Relaxed structures: R-3m Y2C(0001) on P6/mmm SrAg5(0001)

7 cells of Y2C(0001) on 3 of SrAg5(0001), with [5-4-10] along [1-100]; the film is strained by +3.3% and +3.3% in the plane and −2.2% along its normal. The learned potential PET-MAD placed the film on the substrate, for up to three pairs of terminations. DFT then relaxed up to 6 Å on each side of the interface, with the rest of the substrate held and the rest of the film rigid, and the same atoms of each slab alone.

The interface (45 Ag, 14 C, 9 Sr and 28 Y atoms), relaxed in r2SCAN+rVV10:
96
Lattice="0 9.8673 0 -8.5453 -4.9336 0 0 0 35.84" pbc="T T F"
Ag -5.697 -3.281 6.596
Ag -2.851 -1.643 6.593
Ag -2.848 1.652 6.596
Ag -5.699 3.29 6.593
Ag -0.002 3.29 6.593
Ag 0 6.586 6.596
Sr -8.544 -4.929 6.832
Sr -5.695 0.004 6.832
Sr -2.847 4.938 6.832
Ag -7.121 -2.467 8.904
Ag -4.273 -2.467 8.905
Ag -2.851 -0.002 8.904
Ag -7.122 2.467 8.905
Ag -4.272 2.467 8.904
Ag -1.425 2.467 8.905
Ag -5.7 4.931 8.904
Ag -0.003 4.931 8.904
Ag -1.424 7.401 8.904
Ag -5.697 -3.289 11.188
Ag -2.848 -1.645 11.188
Sr -5.697 0 11.188
Sr 0 0 11.188
Ag -2.848 1.644 11.188
Ag -5.697 3.289 11.188
Ag 0 3.289 11.188
Sr -2.848 4.934 11.188
Ag 0 6.578 11.188
Ag -7.136 -2.46 13.44
Ag -4.26 -2.454 13.44
Ag -5.718 4.913 13.436
Ag -2.827 0.018 13.457
Ag -7.117 2.444 13.488
Ag -4.283 2.454 13.469
Ag -1.447 2.497 13.454
Ag -0.005 4.945 13.481
Ag -1.401 7.415 13.462
Ag -5.692 6.549 15.622
Ag -2.801 -1.605 15.689
Ag -2.834 1.667 15.742
Ag -5.689 3.29 15.738
Ag -0.037 3.266 15.716
Ag -0.034 6.594 15.785
Sr -5.732 0.019 15.916
Sr -8.534 4.903 16.017
Sr -2.813 4.954 15.987
Ag -4.349 -2.34 17.836
Ag -7.103 -2.585 17.877
Ag -3.039 0.041 18.025
Ag -5.476 4.996 17.956
Ag -8.498 -0.069 18.071
Ag -1.341 2.333 18.106
Ag -7.136 2.481 18.118
Ag -4.264 2.533 18.071
Ag -1.479 7.472 18.091
Y -1.478 0.085 20.597
Y -5.166 0.789 20.554
Y -2.72 3.616 20.594
Y -6.387 4.295 20.648
Y -7.636 -2.007 20.663
Y -0.26 6.437 20.687
Y -3.913 7.137 20.659
C -8.006 -4.156 21.9
C -5.567 -1.312 21.884
C -3.127 1.494 21.899
C -6.765 2.191 21.933
C -0.699 4.319 21.946
C -4.328 5.022 21.903
C -1.897 7.852 21.944
Y -3.535 -0.592 23.249
Y -5.976 -3.434 23.264
Y -7.173 0.091 23.28
Y -1.113 2.199 23.264
Y -4.74 2.894 23.253
Y -8.421 3.622 23.288
Y -2.319 5.72 23.286
Y -7.983 -4.181 26.575
Y -5.541 -1.362 26.575
Y -3.1 1.457 26.575
Y -6.762 2.162 26.575
Y -0.658 4.276 26.575
Y -4.321 4.981 26.575
Y -1.879 7.8 26.575
C -3.513 -0.658 27.948
C -7.175 0.047 27.948
C -1.071 2.162 27.948
C -4.733 2.866 27.948
C -8.396 3.571 27.948
C -2.292 5.686 27.948
C -5.954 6.39 27.948
Y -7.58 -2.068 29.181
Y -1.476 0.046 29.181
Y -5.138 0.751 29.181
Y -2.697 3.57 29.181
Y -6.359 4.275 29.181
Y -0.255 6.389 29.181
Y -3.918 7.094 29.181

The strained slab of R-3m Y2C(0001) alone (14 C and 28 Y atoms), relaxed in r2SCAN+rVV10:
42
Lattice="0 9.8673 0 -8.5453 -4.9336 0 0 0 21.6" pbc="T T F"
Y -7.603 -1.989 6.598
Y -1.5 0.125 6.598
Y -5.162 0.83 6.598
Y -2.72 3.649 6.598
Y -6.383 4.354 6.598
Y -0.279 6.468 6.598
Y -3.941 7.173 6.598
C -8.009 -4.098 7.736
C -5.568 -1.278 7.736
C -3.126 1.541 7.736
C -6.788 2.246 7.736
C -0.684 4.36 7.736
C -4.347 5.065 7.736
C -1.905 7.884 7.736
Y -5.969 -3.404 9.204
Y -3.527 -0.585 9.204
Y -7.19 0.12 9.204
Y -1.086 2.234 9.204
Y -4.748 2.939 9.204
Y -8.41 3.644 9.204
Y -2.307 5.759 9.204
Y -7.979 -4.152 12.477
Y -5.538 -1.333 12.477
Y -3.096 1.486 12.477
Y -6.759 2.191 12.477
Y -0.655 4.306 12.477
Y -4.317 5.01 12.477
Y -1.876 7.829 12.477
C -3.509 -0.629 13.85
C -7.171 0.076 13.85
C -1.068 2.191 13.85
C -4.73 2.895 13.85
C -8.392 3.6 13.85
C -2.288 5.715 13.85
C -5.951 6.419 13.85
Y -7.577 -2.039 15.083
Y -1.473 0.075 15.083
Y -5.135 0.78 15.083
Y -2.693 3.599 15.083
Y -6.356 4.304 15.083
Y -0.252 6.418 15.083
Y -3.914 7.123 15.083

The interface (45 Ag, 14 C, 9 Sr and 28 Y atoms), relaxed in r2SCAN+rVV10:
96
Lattice="0 9.8673 0 -8.5453 -4.9336 0 0 0 35.84" pbc="T T F"
Ag -7.127 -2.464 6.513
Ag -4.277 -2.462 6.513
Ag -2.854 0.004 6.514
Ag -7.126 2.471 6.513
Ag -4.279 2.469 6.513
Ag -1.429 2.471 6.513
Ag -5.702 4.938 6.514
Ag -0.006 4.938 6.514
Ag -1.43 7.403 6.513
Sr -8.542 -4.931 8.648
Sr -5.693 0.002 8.648
Sr -2.845 4.936 8.648
Ag -5.696 -3.284 8.768
Ag -8.541 -1.641 8.768
Ag -2.845 -1.641 8.768
Ag -2.848 1.65 8.768
Ag -5.693 3.293 8.768
Ag 0.001 6.583 8.768
Ag -7.121 -2.467 11.027
Ag -4.273 -2.467 11.027
Ag -2.848 0 11.027
Ag -7.121 2.467 11.027
Ag -4.273 2.467 11.027
Ag -1.424 2.467 11.027
Ag -5.697 4.934 11.027
Ag 0 4.934 11.027
Ag -1.424 7.4 11.027
Sr -5.69 -0.01 13.176
Sr -0.013 -0.007 13.194
Sr -2.843 4.947 13.182
Ag -8.544 -1.655 13.309
Ag -8.526 1.648 13.315
Ag -2.865 1.68 13.314
Ag -5.68 3.28 13.335
Ag -5.731 6.557 13.31
Ag -2.834 8.216 13.297
Ag -4.304 -2.457 15.535
Ag -2.818 0.013 15.543
Ag -7.134 -2.46 15.596
Ag -8.544 -0.015 15.598
Ag -7.117 2.458 15.63
Ag -4.253 2.484 15.636
Ag -1.398 2.464 15.604
Ag -5.713 4.938 15.633
Ag -1.421 7.367 15.558
Sr -5.653 0.106 17.314
Sr -8.486 4.84 17.34
Sr -2.931 4.917 17.322
Ag -2.896 -1.656 17.82
Ag -5.735 -3.044 18.029
Ag -2.603 1.529 18.024
Ag -0.168 6.434 18.041
Ag -8.521 -1.633 18.106
Ag -5.672 3.318 18.13
Y -2.763 -1.571 20.714
Y -6.472 -0.949 20.726
Y -0.364 1.323 20.719
Y -3.997 1.981 20.704
Y -7.614 2.632 20.707
Y -1.464 4.779 20.718
Y -5.239 5.45 20.712
C -0.72 9.012 21.942
C -6.838 -2.98 22.024
C -4.41 -0.168 21.954
C -8.056 0.525 22.022
C -1.94 2.657 22.018
C -5.612 3.355 22.047
C -3.161 6.165 21.953
Y -4.796 -2.287 23.347
Y -2.367 0.544 23.34
Y -3.577 4.077 23.348
Y -7.257 4.765 23.348
Y -1.133 6.891 23.345
Y -8.468 -1.573 23.394
Y -6.013 1.231 23.351
Y -6.811 -3.027 26.658
Y -4.369 -0.208 26.658
Y -8.031 0.497 26.658
Y -1.928 2.611 26.658
Y -5.59 3.316 26.658
Y -3.148 6.135 26.658
Y -0.707 8.955 26.658
C -4.782 -2.323 28.031
C -8.444 -1.618 28.031
C -2.34 0.497 28.031
C -6.003 1.201 28.031
C -3.561 4.021 28.031
C -7.223 4.725 28.031
C -1.119 6.84 28.031
Y -6.408 -0.914 29.264
Y -0.304 1.2 29.264
Y -3.966 1.905 29.264
Y -7.628 2.61 29.264
Y -1.525 4.724 29.264
Y -5.187 5.429 29.264
Y -2.745 8.248 29.264
